Relaxed structures from a DFT study of one NH3 molecule in organosilicate glass (SiCOH) with one methyl group to each Si (modelled as Si22C22O33H66)

They can include metastable forms, forms that only their symmetry keeps from distorting, and reference structures, such as a clean host or a free molecule. Many lattices were held, and may come from another functional. Learned potentials proposed many of the starting structures, and made any amorphous part.

A cell of the film with one added NH3 (22 C, 69 H, 1 N, 33 O and 22 Si atoms), relaxed in r2SCAN+rVV10:
147
Lattice="11.9226 0.101 -0.072 0.0994 11.7058 -0.0318 -0.0716 -0.0326 11.9666" pbc="T T T"
O 2.121 3.725 0.014
O 0.819 1.423 0.252
O 6.191 0.473 0.498
Si 4.589 0.725 0.493
O 4.292 2.299 0.568
Si 3.595 3.761 0.709
H 1.448 9.268 0.748
N 1.355 10.281 0.75
H 3.732 8.767 0.938
O 6.884 4.577 1.044
Si 10.051 10.608 0.98
H 2.266 10.666 1.006
O 8.417 10.741 1.061
O 10.547 0.399 1.194
H 2.875 7.25 1.233
H 11.9 5.854 1.313
H 4.636 7.287 1.27
H 8.112 7.441 1.378
Si 11.774 1.415 1.493
C 3.738 7.852 1.54
O 11.112 2.898 1.661
Si 7.291 11.717 1.687
H 8.478 2.09 1.823
O 4.052 11.696 1.765
H 10.476 8.407 1.998
O 9.222 4.606 2.224
Si 7.713 5.19 2.295
C 7.74 7.029 2.319
C 10.598 9.451 2.305
C 11.877 5.55 2.365
C 7.921 1.483 2.541
C 3.537 4.241 2.484
H 6.74 7.435 2.496
H 11.65 9.622 2.538
Si 10.719 4.142 2.617
H 3.172 5.262 2.619
H 0.971 5.174 2.73
O 6.347 10.889 2.75
H 4.552 4.204 2.897
H 7.144 2.117 2.981
H 11.572 6.414 2.964
C 0.767 0.89 3.108
H 2.9 3.571 3.072
H 8.384 7.389 3.13
Si 4.78 11.174 3.144
H 1.262 11.579 3.052
H 10.003 9.597 3.213
H 8.618 1.192 3.337
H 1.604 1.582 3.256
Si 3.707 8.242 3.355
O 6.975 4.591 3.625
O 4.038 9.828 3.614
H 1.261 8.358 3.672
H 0.099 0.997 3.97
H 4.931 1.712 4.142
O 4.901 7.383 4.069
O 10.772 3.617 4.165
C 2.102 7.907 4.211
H 1.91 6.833 4.307
C 4.547 0.747 4.492
H 3.501 0.89 4.787
H 11.524 7.605 5.101
Si 7.218 4.84 5.216
H 2.118 8.33 5.224
H 5.114 0.463 5.384
H 9.775 7.385 5.367
O 8.8 4.727 5.516
O 6.822 6.374 5.569
Si 5.453 7.245 5.592
H 6.372 9.503 5.606
Si 10.168 3.869 5.652
H 9.235 1.607 5.908
H 5.195 3.644 5.933
C 10.736 7.58 5.858
H 6.619 2.59 5.994
C 6.259 3.606 6.185
H 10.686 8.568 6.326
C 5.805 8.9 6.324
H 1.857 11.223 6.34
H 0.097 11.314 6.255
O 4.319 6.395 6.4
C 9.851 2.276 6.519
O 11.187 4.804 6.511
H 4.878 9.437 6.557
H 10.776 1.75 6.767
C 0.96 11.525 6.894
H 0.915 0.902 7.087
Si 11.036 6.299 7.146
H 6.405 8.811 7.235
H 6.366 3.808 7.256
H 3.694 1.163 7.514
H 9.316 2.468 7.455
H 2.341 4.369 7.737
H 3.957 3.685 7.989
Si 3.991 6.158 7.975
O 0.496 6.44 8.043
O 0.992 9.007 8.137
H 4.82 11.556 8.084
O 9.791 6.308 8.204
C 3.283 4.493 8.282
C 4.216 0.781 8.397
O 2.955 7.315 8.442
H 8.438 11.309 8.432
Si 0.881 10.584 8.476
H 4.989 1.507 8.671
O 5.38 6.383 8.79
Si 1.392 7.572 8.782
O 7.688 7.556 9.223
O 10.03 8.731 9.202
O 11.424 10.958 9.225
H 3.071 4.375 9.351
Si 9.28 7.291 9.393
H 5.379 9.546 9.396
O 2.132 10.979 9.441
H 5.974 3.663 9.465
C 8.617 11.231 9.51
H 11.181 2.652 9.625
H 0.095 4.11 9.612
Si 3.05 0.498 9.793
H 8.636 0.54 9.94
Si 6.218 7.282 9.855
Si 10.115 10.22 9.861
H 7.651 3.809 10.019
H 7.728 10.797 9.978
O 2.194 1.85 10.08
C 11.697 3.414 10.221
C 6.622 3.619 10.345
C 5.394 8.873 10.259
C 1.215 7.518 10.613
H 4.357 8.716 10.568
H 6.581 2.605 10.76
H 10.979 3.829 10.934
H 10.746 6.243 11.039
H 1.338 6.49 10.978
C 9.697 6.55 11.029
H 0.263 7.912 10.979
H 2.024 8.118 11.043
O 3.867 0.064 11.131
H 5.917 9.385 11.075
Si 1.198 2.552 11.166
H 9.089 5.667 11.249
O 6.409 6.38 11.197
O 10.331 10.011 11.462
Si 6.067 4.844 11.606
H 1.122 10.525 11.749
O 4.45 4.761 11.826
H 9.549 7.273 11.837

A cell of the film with one added NH3 (22 C, 69 H, 1 N, 33 O and 22 Si atoms), relaxed in r2SCAN+rVV10:
147
Lattice="11.9226 0.101 -0.072 0.0994 11.7058 -0.0318 -0.0716 -0.0326 11.9666" pbc="T T T"
O 4.503 4.739 -0.028
O 0.606 1.379 0.134
O 2.158 3.541 0.251
O 6.198 0.261 0.699
Si 4.615 0.629 0.678
O 4.443 2.229 0.654
Si 3.669 3.647 0.851
Si 9.947 10.479 0.93
O 6.93 4.577 1.027
H 3.074 8.749 1.056
H 3.701 7.091 1.165
H 4.813 8.462 1.191
O 10.571 0.187 1.271
H 0.064 5.507 1.308
H 10.578 8.126 1.332
Si 11.681 1.353 1.447
H 8.053 7.464 1.358
O 8.4 10.558 1.44
C 3.83 8.115 1.533
O 10.899 2.759 1.674
C 10.8 9.091 1.794
H 11.888 9.226 1.766
O 3.933 0.028 2.021
H 8.436 1.949 1.986
Si 7.249 11.574 1.952
O 9.234 4.663 2.273
Si 7.713 5.21 2.297
C 7.693 7.049 2.302
C 0.042 5.233 2.368
H 6.679 7.42 2.466
C 3.661 4.124 2.626
Si 10.686 4.056 2.625
H 1.038 4.877 2.64
C 7.871 1.383 2.733
H 3.276 5.138 2.766
H 10.472 9.032 2.837
H 1.514 11.672 2.767
C 0.876 0.909 2.936
H 11.755 6.238 2.877
H 1.628 1.702 3.016
H 4.689 4.114 3.007
O 6.26 10.813 3.026
H 7.092 2.046 3.125
H 8.317 7.445 3.111
H 3.06 3.446 3.24
Si 3.711 8.251 3.372
Si 4.689 11.156 3.374
H 8.558 1.135 3.55
H 1.26 7.948 3.543
O 6.966 4.604 3.621
O 3.866 9.834 3.804
H 0.308 0.872 3.87
O 4.965 7.448 4.05
C 2.136 7.623 4.111
H 11.752 9.732 4.146
O 10.759 3.562 4.182
H 2.13 6.53 4.152
H 4.913 1.657 4.413
C 4.461 0.714 4.735
H 0.994 10.639 4.727
H 11.282 7.549 4.943
H 3.411 0.915 4.976
N 0.091 10.243 4.986
H 2.035 7.99 5.139
Si 7.213 4.84 5.214
H 9.566 7.221 5.288
O 8.793 4.702 5.512
O 6.838 6.38 5.571
Si 5.492 7.284 5.581
H 6.456 9.526 5.634
H 4.967 0.392 5.65
Si 10.173 3.865 5.67
C 10.52 7.53 5.728
H 0.277 9.634 5.782
H 5.175 3.668 5.926
H 9.379 1.554 6.006
H 6.594 2.607 6.037
H 10.394 8.545 6.119
C 6.236 3.63 6.194
C 5.873 8.922 6.338
O 4.322 6.459 6.367
O 11.194 4.848 6.481
H 0.181 0.271 6.56
C 9.863 2.322 6.619
H 4.953 9.469 6.575
H 1.926 0.11 6.766
H 10.779 1.895 7.027
Si 10.964 6.353 7.072
C 0.985 0.302 7.296
H 6.326 3.86 7.261
H 6.466 8.804 7.25
H 9.2 2.553 7.461
H 2.212 4.49 7.648
H 1.048 1.306 7.731
H 3.833 1.176 7.783
H 3.82 3.782 7.91
Si 3.907 6.246 7.925
O 0.423 6.656 7.902
H 8.551 11.265 7.934
O 0.995 9.232 7.976
C 3.15 4.595 8.205
O 9.757 6.304 8.169
H 4.779 11.395 8.212
O 2.89 7.444 8.334
C 4.287 0.639 8.62
Si 1.333 7.777 8.644
Si 0.875 10.743 8.583
O 5.261 6.409 8.809
H 5.138 1.233 8.972
C 8.537 11.24 9.028
O 9.946 8.742 9.119
O 7.617 7.503 9.183
H 2.929 4.464 9.271
Si 9.219 7.293 9.339
H 7.589 10.796 9.349
O 11.362 10.973 9.261
H 8.466 0.567 9.424
H 5.298 9.512 9.353
H 11.362 2.94 9.523
H 5.836 3.627 9.507
H 0.412 4.312 9.716
Si 9.957 10.273 9.689
O 2.088 10.928 9.659
H 7.54 3.852 9.938
Si 6.152 7.277 9.853
Si 3.074 0.398 9.988
O 2.288 1.809 10.206
C -0.023 3.49 10.293
C 6.546 3.622 10.338
C 5.387 8.896 10.252
C 1.116 7.794 10.477
H 4.382 8.771 10.665
H 6.577 2.613 10.764
H 0.12 8.116 10.793
H 11.163 4.009 10.916
H 1.314 6.802 10.901
H 1.844 8.491 10.907
C 9.621 6.566 10.983
H 5.983 9.454 10.984
H 9.134 5.594 11.114
H 10.698 6.421 11.096
Si 1.235 2.526 11.221
O 6.328 6.373 11.196
O 9.878 10.173 11.304
O 3.94 11.66 11.319
Si 6.033 4.834 11.63
H 9.275 7.219 11.788

A cell of the film with one added NH3 (22 C, 69 H, 1 N, 33 O and 22 Si atoms), relaxed in r2SCAN+rVV10:
147
Lattice="11.9226 0.101 -0.072 0.0994 11.7058 -0.0318 -0.0716 -0.0326 11.9666" pbc="T T T"
O 4.698 4.735 -0.038
O 2.31 3.635 0.087
O 0.871 1.413 0.248
O 6.233 0.194 0.347
Si 4.652 0.582 0.44
O 4.51 2.186 0.454
Si 3.801 3.625 0.741
Si 10.156 10.578 0.769
O 8.546 10.617 1.045
O 7.097 4.609 1.082
H 3.106 8.734 1.104
O 10.652 0.334 1.166
H 4.699 7.965 1.197
H 3.239 6.987 1.37
Si 11.868 1.352 1.503
H 8.501 2.029 1.523
H 8.153 7.465 1.502
H 0.375 5.522 1.648
C 3.685 7.957 1.616
H 10.562 8.283 1.605
Si 7.369 11.606 1.557
H 0.119 9.147 1.65
O 11.219 2.801 1.827
C 10.968 9.28 1.798
O 4.17 11.68 1.798
C 7.919 1.479 2.268
O 9.41 4.622 2.31
Si 7.888 5.176 2.376
C 3.765 3.97 2.547
C 7.861 7.016 2.456
H 7.096 2.129 2.584
C 0.185 5.281 2.7
H 6.854 7.369 2.697
O 6.483 10.828 2.707
Si 10.846 4.051 2.787
H 3.378 4.971 2.76
H 1.457 11.344 2.766
H 4.785 3.93 2.947
H 10.842 9.488 2.866
C 0.927 0.625 3
H 8.565 1.314 3.139
H 3.15 3.244 3.091
H 11.771 6.296 3.129
H 1.758 1.3 3.229
H 1.133 4.976 3.152
H 8.537 7.391 3.233
Si 4.932 11.162 3.155
Si 3.733 8.289 3.432
O 7.142 4.514 3.672
O 4.19 9.843 3.693
H 1.312 8.599 3.836
H 0.298 0.558 3.894
O 4.876 7.333 4.114
H 5.262 1.674 4.158
O 10.78 3.491 4.319
C 2.129 8.053 4.321
H 8.045 10.605 4.332
H 1.856 6.994 4.362
C 4.816 0.737 4.505
H 9.603 11.018 4.589
H 3.795 0.952 4.838
N 8.744 10.742 5.064
H 11.587 7.581 5.154
Si 7.288 4.792 5.272
H 5.391 0.396 5.373
H 9.839 7.359 5.427
H 2.205 8.413 5.355
H 8.927 9.821 5.463
O 6.833 6.324 5.571
Si 5.456 7.179 5.629
O 8.858 4.712 5.655
H 6.319 9.477 5.689
Si 10.216 3.833 5.809
H 5.252 3.58 5.938
C 10.8 7.566 5.912
H 0.232 11.324 6.022
H 6.691 2.551 6.084
H 1.994 11.212 6.127
H 9.308 1.567 6.207
C 6.307 3.566 6.227
H 10.758 8.557 6.374
C 5.795 8.824 6.394
O 4.342 6.32 6.457
O 11.274 4.804 6.584
H 4.864 9.326 6.681
C 1.094 11.534 6.665
H 1.054 0.913 6.837
C 9.907 2.295 6.766
H 10.835 1.801 7.068
Si 11.098 6.296 7.217
H 6.371 3.805 7.294
H 6.429 8.719 7.28
H 3.876 1.191 7.571
H 9.358 2.547 7.682
H 2.349 4.341 7.841
O 1.09 9.031 7.945
Si 4.012 6.131 8.04
H 3.969 3.668 8.104
O 0.53 6.48 8.15
H 8.444 11.29 8.053
O 9.83 6.283 8.246
H 4.966 11.576 8.182
Si 0.944 10.617 8.255
C 3.292 4.48 8.381
C 4.333 0.789 8.481
O 3.002 7.319 8.493
H 5.078 1.513 8.829
Si 1.445 7.673 8.769
O 5.405 6.343 8.853
O 11.424 10.999 8.88
O 10.025 8.771 9.038
C 8.605 11.274 9.137
O 7.702 7.555 9.197
O 2.133 11.014 9.289
Si 9.302 7.342 9.36
H 5.283 9.471 9.393
H 8.592 0.605 9.514
H 6.165 3.692 9.51
H 3.085 4.384 9.452
Si 10.114 10.315 9.563
H 7.72 10.838 9.614
H 11.229 2.875 9.747
Si 3.065 0.471 9.779
H 0.267 4.261 9.764
Si 6.255 7.271 9.882
O 2.233 1.836 10.073
H 7.835 3.862 10.073
C 11.836 3.56 10.35
C 5.416 8.852 10.285
C 6.809 3.648 10.393
C 1.227 7.892 10.585
H 4.424 8.674 10.71
H 6.78 2.629 10.793
H 0.228 8.237 10.862
H 1.944 8.645 10.931
C 9.72 6.73 11.048
H 5.996 9.431 11.012
H 11.187 4.002 11.114
H 1.438 6.958 11.12
O 3.876 11.651 11.12
Si 1.308 2.557 11.203
O 6.5 6.396 11.236
H 10.798 6.584 11.161
O 10.338 10.235 11.172
H 9.228 5.774 11.255
Si 6.231 4.851 11.666
H 9.388 7.444 11.806

A cell of the film with one added NH3 (22 C, 69 H, 1 N, 33 O and 22 Si atoms), relaxed in r2SCAN+rVV10:
147
Lattice="12.3945 -0.1529 0.0934 -0.1521 12.0076 0.1371 0.0972 0.1353 11.3159" pbc="T T T"
H 4.428 3.736 0.157
H 4.9 2.041 0.313
H 5.12 10.033 0.344
H 11.487 10.885 0.313
C 5.431 11.083 0.304
H 11.746 2.737 0.372
H 1.086 0.761 0.535
H 6.115 3.323 0.477
Si 0.048 5.233 0.5
Si 7.27 11.242 0.47
H 7.592 1.665 0.643
C 5.082 3.047 0.702
C 5.787 6.674 0.76
H 4.744 6.346 0.859
H 9.127 3.475 0.998
H 9.804 7.231 1.025
H 2.452 1.728 1.09
H 8.439 5.101 1.097
C 9.187 8.131 1.113
C 0.872 8.734 1.109
H 1.361 9.714 1.107
H 4.926 11.618 1.117
H 2.45 11.972 1.121
C 1.921 0.783 1.241
O 1.478 4.993 1.251
H 6.414 5.967 1.312
H 5.867 7.646 1.262
H 12.221 8.733 1.489
H 9.788 8.898 1.614
C 8.813 4.261 1.693
O 11.35 5.498 1.731
H 8.345 7.914 1.777
H 1.344 8.12 1.883
O 7.682 10.855 2.002
H 7.991 3.881 2.303
H 3.977 8.83 2.299
Si 4.715 3.172 2.5
O 3.236 3.792 2.748
Si 10.242 4.809 2.712
Si 2.096 4.93 2.742
H 9.106 1.567 2.805
Si 1.314 0.649 2.974
O 2.741 6.363 3.107
O 4.728 1.714 3.23
O 5.807 4.125 3.239
O 0.166 11.386 3.246
O 9.995 10.657 3.258
O 0.504 1.991 3.376
C 4.001 8.884 3.392
Si 8.459 11.207 3.375
O 10.912 3.526 3.458
C 8.576 1.008 3.581
H 7.546 1.379 3.63
H 11.584 8.087 3.552
H 4.983 9.274 3.683
H 3.237 9.603 3.709
O 0.956 4.555 3.823
O 9.828 5.911 3.829
O 2.55 0.416 4.016
Si 3.695 7.221 4.114
Si 11.363 10.491 4.136
Si 12.322 3.162 4.196
O 5.098 6.422 4.334
C 11.797 8.722 4.416
Si 3.904 1.151 4.532
H 9.072 1.244 4.529
Si 5.912 5.047 4.57
H 0.468 8.781 4.564
O 7.697 10.406 4.576
O 7.46 5.36 4.825
O 8.344 7.859 4.755
Si 8.771 6.309 4.995
H 5.194 11.191 5
H 11.229 8.32 5.259
C 4.978 0.008 5.479
O 3.441 2.406 5.468
O 2.952 7.348 5.556
Si 7.988 9.192 5.618
O 11.116 11.256 5.572
O 5.325 4.235 5.848
H 5.856 0.544 5.859
C 12.064 2.909 5.994
H 0.112 6.272 6.037
H 5.659 8.611 6.135
H 11.51 1.981 6.162
O 2.785 4.801 6.296
H 0.619 2.996 6.439
Si 3.913 3.639 6.421
H 11.494 3.737 6.427
O 9.293 9.575 6.517
H 4.288 11.593 6.469
H 1.729 1.007 6.689
C 9.444 6.079 6.692
Si 2.436 6.332 6.73
C 6.542 8.912 6.708
H 8.839 0.606 6.859
H 9.639 5.022 6.903
H 10.368 6.64 6.852
Si 10.32 10.772 6.913
C 0.63 6.533 6.966
H 0.381 7.57 7.218
H 3.863 9.562 7.231
H 6.294 9.809 7.284
H 8.723 6.434 7.438
H 6.758 8.119 7.431
H 0.722 11.823 7.537
C 9.558 0.162 7.556
N 1.569 0.541 7.582
H 0.254 5.894 7.772
H 10.232 0.952 7.903
O 11.438 10.164 7.93
H 2.28 12.048 7.929
H 2.256 9.659 7.971
O 3.276 6.665 8.085
C 4.051 3.058 8.159
C 3.324 9.529 8.179
H 4.971 2.495 8.344
H 6.611 5.481 8.326
H 3.194 2.414 8.389
H 8.846 11.796 8.559
H 4.022 3.91 8.843
H 3.657 10.366 8.804
Si 3.602 7.935 9.058
C 6.588 5.348 9.414
Si 11.425 9.742 9.508
H 5.802 4.625 9.636
O 5.129 7.814 9.563
O 0.34 8.96 9.633
H 7.544 4.904 9.718
O 10.071 8.889 9.781
O 7.712 7.807 10.079
H 7.855 1.393 10.245
H 0.433 3.528 10.212
H -0.021 12.012 10.175
Si 6.328 6.963 10.279
H 11.13 3.873 10.406
O 2.623 7.853 10.358
H 10.611 11.864 10.414
C 11.508 11.254 10.561
H 5.175 11.63 10.667
O 0.317 6.611 10.791
Si 1.069 8.059 10.78
Si 8.77 8.831 10.757
O 8.112 10.325 10.781
C 12.038 3.699 10.993
C 8.123 1.079 11.26
H 9.213 1.14 11.357

A cell of the film with one added NH3 (22 C, 69 H, 1 N, 33 O and 22 Si atoms), relaxed in r2SCAN+rVV10:
147
Lattice="12.3945 -0.1529 0.0934 -0.1521 12.0076 0.1371 0.0972 0.1353 11.3159" pbc="T T T"
H 4.546 3.765 0.143
H 5.036 2.072 0.274
H 5.107 10.081 0.347
H 11.43 10.885 0.28
C 5.43 11.127 0.285
H 11.759 2.723 0.374
H 1.116 0.731 0.491
H 6.227 3.365 0.501
Si 0.029 5.23 0.519
Si 7.269 11.266 0.453
H 7.645 1.689 0.594
C 5.192 3.071 0.691
C 5.765 6.687 0.745
H 4.725 6.357 0.857
H 9.775 7.214 1.009
H 2.514 1.653 1.053
H 9.169 3.409 1.077
H 8.451 5.025 1.137
C 9.169 8.121 1.098
C 0.832 8.74 1.123
H 1.333 9.713 1.123
H 4.931 11.686 1.085
H 2.447 11.891 1.104
C 1.946 0.729 1.204
O 1.468 4.985 1.243
H 6.406 5.961 1.255
H 5.859 7.639 1.281
H 12.182 8.752 1.496
H 9.775 8.878 1.606
C 8.839 4.205 1.752
O 11.353 5.483 1.772
H 8.322 7.908 1.758
H 1.293 8.123 1.902
O 7.675 10.897 1.99
H 3.942 8.875 2.323
H 8.02 3.824 2.367
Si 4.757 3.156 2.478
O 3.283 3.805 2.66
Si 2.125 4.917 2.716
H 9.143 1.574 2.846
Si 10.247 4.812 2.767
Si 1.3 0.642 2.926
O 2.747 6.358 3.087
O 4.711 1.683 3.174
O 0.463 1.996 3.238
O 9.985 10.641 3.239
O 0.156 11.379 3.213
O 5.83 4.073 3.291
C 3.959 8.901 3.417
Si 8.457 11.212 3.369
H 11.551 8.071 3.543
C 8.615 1.005 3.616
O 10.926 3.581 3.589
H 7.593 1.396 3.7
H 4.926 9.313 3.724
H 3.172 9.589 3.749
O 1.025 4.509 3.828
O 9.792 5.954 3.824
O 2.511 0.456 4.003
Si 3.705 7.211 4.095
Si 11.357 10.482 4.111
Si 12.373 3.13 4.19
O 5.136 6.441 4.242
C 11.791 8.713 4.394
Si 3.875 1.187 4.5
H 0.467 8.766 4.516
H 9.136 1.193 4.561
Si 5.909 5.063 4.572
O 7.681 10.407 4.557
O 8.276 7.855 4.785
O 7.459 5.34 4.873
Si 8.753 6.322 5.014
H 5.146 11.238 5.091
O 3.428 2.508 5.348
H 11.242 8.323 5.256
C 4.924 0.087 5.521
O 11.116 11.249 5.544
O 3.001 7.271 5.557
Si 7.963 9.213 5.624
H 5.794 0.643 5.896
O 5.267 4.345 5.879
C 12.232 2.743 5.978
H 11.449 1.992 6.127
H 0.129 6.298 6.104
H 8.133 2.858 6.198
H 5.639 8.652 6.192
H 0.78 2.485 6.26
Si 3.894 3.634 6.422
O 2.737 4.771 6.466
O 9.295 9.574 6.49
H 4.213 11.721 6.522
H 11.988 3.633 6.566
C 9.49 6.093 6.685
C 6.528 8.982 6.739
H 9.868 5.073 6.815
Si 2.458 6.343 6.786
H 8.808 0.541 6.902
H 10.313 6.79 6.865
Si 10.34 10.756 6.894
C 0.658 6.613 7.011
N 7.637 2.763 7.085
H 7.1 3.624 7.188
H 0.431 7.67 7.186
H 3.811 9.655 7.27
H 6.282 9.904 7.277
H 8.741 6.273 7.466
H 6.761 8.225 7.494
C 9.579 0.128 7.56
H 8.351 2.767 7.812
H 10.242 0.944 7.87
H 0.267 6.045 7.862
H 2.168 9.682 7.934
O 11.451 10.124 7.9
H 5.102 2.357 8.145
C 4.123 2.842 8.068
O 3.321 6.736 8.111
H 3.349 2.078 8.204
H 6.48 5.681 8.235
C 3.229 9.602 8.193
H 8.914 11.757 8.59
H 3.491 10.465 8.816
H 4.019 3.563 8.883
Si 3.569 8.026 9.083
C 6.407 5.463 9.307
H 5.537 4.82 9.45
Si 11.414 9.73 9.48
H 7.299 4.899 9.605
O 5.097 7.982 9.612
O 0.314 8.942 9.641
O 10.051 8.896 9.765
O 7.693 7.814 10.066
H 7.862 1.388 10.198
H 0.378 3.567 10.187
H 0.025 11.962 10.187
Si 6.268 7.043 10.263
H 10.653 11.905 10.336
O 2.594 7.869 10.38
H 11.071 3.871 10.46
C 11.509 11.251 10.524
H 5.184 11.654 10.636
Si 8.755 8.835 10.745
O 0.287 6.61 10.813
Si 1.038 8.059 10.799
O 8.102 10.329 10.781
C 12.005 3.702 11.007
C 8.148 1.087 11.213
H 9.241 1.125 11.287

A cell of the film with one added NH3 (22 C, 69 H, 1 N, 33 O and 22 Si atoms), relaxed in r2SCAN+rVV10:
147
Lattice="12.3945 -0.1529 0.0934 -0.1521 12.0076 0.1371 0.0972 0.1353 11.3159" pbc="T T T"
H 5.29 2.046 0.23
H 11.307 10.857 0.328
C 5.428 11.188 0.335
H 1.059 0.862 0.435
H 11.536 2.777 0.447
H 5.091 10.146 0.391
H 6.445 3.354 0.542
Si 7.274 11.276 0.468
C 5.398 3.055 0.638
H 7.772 1.67 0.696
Si 12.305 5.103 0.656
C 5.718 6.708 0.706
H 4.691 6.342 0.824
H 9.684 7.172 0.932
H 2.557 1.607 1.013
C 9.114 8.101 1.037
H 2.307 11.855 0.978
C 1.896 0.741 1.129
C 0.816 8.745 1.101
H 1.312 9.72 1.086
H 4.951 11.749 1.146
H 9.171 3.481 1.237
O 1.353 4.921 1.24
H 6.385 5.988 1.19
H 5.794 7.652 1.26
H 8.374 5.053 1.389
H 9.756 8.829 1.543
H 12.175 8.75 1.51
H 8.269 7.915 1.708
O 11.319 5.583 1.857
H 1.305 8.128 1.862
C 8.842 4.239 1.954
O 7.704 10.851 1.986
Si 4.821 3.153 2.375
O 3.305 3.736 2.436
H 3.86 8.89 2.381
H 8.082 3.798 2.601
Si 2.164 4.851 2.633
H 9.29 1.508 2.764
Si 1.281 0.656 2.863
Si 10.276 4.888 2.903
O 2.835 6.285 2.94
O 4.76 1.685 3.091
O 0.443 2.01 3.18
O 0.151 11.388 3.199
O 5.805 4.108 3.253
O 10 10.561 3.259
Si 8.491 11.188 3.357
C 8.71 0.993 3.536
C 3.869 8.862 3.476
H 7.703 1.428 3.555
H 11.717 8.075 3.629
O 11.021 3.676 3.694
H 4.825 9.279 3.807
H 3.063 9.513 3.833
O 2.521 0.497 3.91
O 1.181 4.452 3.857
O 9.862 6.033 3.97
Si 0.067 3.281 4.12
Si 3.674 7.128 4.056
Si 11.38 10.482 4.131
O 5.14 6.449 4.264
Si 3.898 1.202 4.4
H 9.196 1.212 4.492
Si 5.935 5.071 4.546
C 11.867 8.741 4.482
O 7.678 10.452 4.565
H 0.527 8.842 4.686
O 7.484 5.373 4.812
O 8.258 7.9 4.862
H 5.007 11.151 4.951
Si 8.739 6.369 5.093
O 3.484 2.527 5.264
H 11.271 8.342 5.309
C 4.917 0.041 5.388
O 2.874 7.036 5.463
O 11.118 11.295 5.536
H 5.869 0.504 5.67
Si 7.945 9.28 5.661
O 5.344 4.318 5.853
C 12.373 2.659 5.984
H 11.583 1.912 6.113
H 0.924 2.368 6.215
H 0.115 6.063 6.236
H 5.612 8.746 6.219
Si 4.034 3.535 6.421
H 4.245 11.746 6.439
O 9.271 9.668 6.525
H 12.156 3.518 6.625
O 2.874 4.639 6.713
H 8.869 0.708 6.814
C 9.382 6.115 6.798
Si 2.481 6.223 6.815
C 6.499 9.077 6.769
H 9.72 5.082 6.938
Si 10.327 10.849 6.893
H 10.224 6.78 7.011
C 0.678 6.403 7.112
H 0.423 7.456 7.282
H 3.76 9.818 7.343
H 6.256 10.004 7.299
C 9.582 0.263 7.517
H 8.612 6.321 7.55
H 6.723 8.325 7.531
H 5.286 1.854 7.659
H 10.255 1.053 7.864
C 4.462 2.533 7.905
H 2.083 9.738 7.916
O 11.422 10.228 7.924
H 0.34 5.841 7.989
O 3.365 6.852 8.024
H 3.606 1.917 8.204
H 6.3 5.742 8.163
C 3.131 9.698 8.23
H 8.86 11.908 8.519
H 4.758 3.137 8.763
H 3.318 10.547 8.898
H 2.656 4.273 9.071
Si 3.518 8.1 9.058
C 6.188 5.538 9.234
H 5.229 5.031 9.378
H 6.993 4.86 9.54
Si 11.351 9.757 9.481
O 5.026 8.107 9.637
O 0.235 8.94 9.626
O 9.982 8.919 9.707
N 2.917 4.477 10.033
O 7.627 7.829 10.007
H 0.045 3.613 10.189
H 2.566 5.409 10.247
Si 6.182 7.095 10.22
H 7.926 1.446 10.282
O 2.504 7.818 10.31
H 0 11.915 10.296
H 10.635 11.933 10.354
H 2.416 3.833 10.641
H 10.782 3.973 10.621
C 11.451 11.239 10.577
Si 8.691 8.841 10.695
H 5.173 11.729 10.695
O 0.209 6.614 10.835
Si 0.967 8.057 10.777
O 8.045 10.337 10.754
C 11.753 3.761 11.08
C 8.217 1.081 11.273
H 9.312 1.06 11.321
H 4.889 3.859 11.331
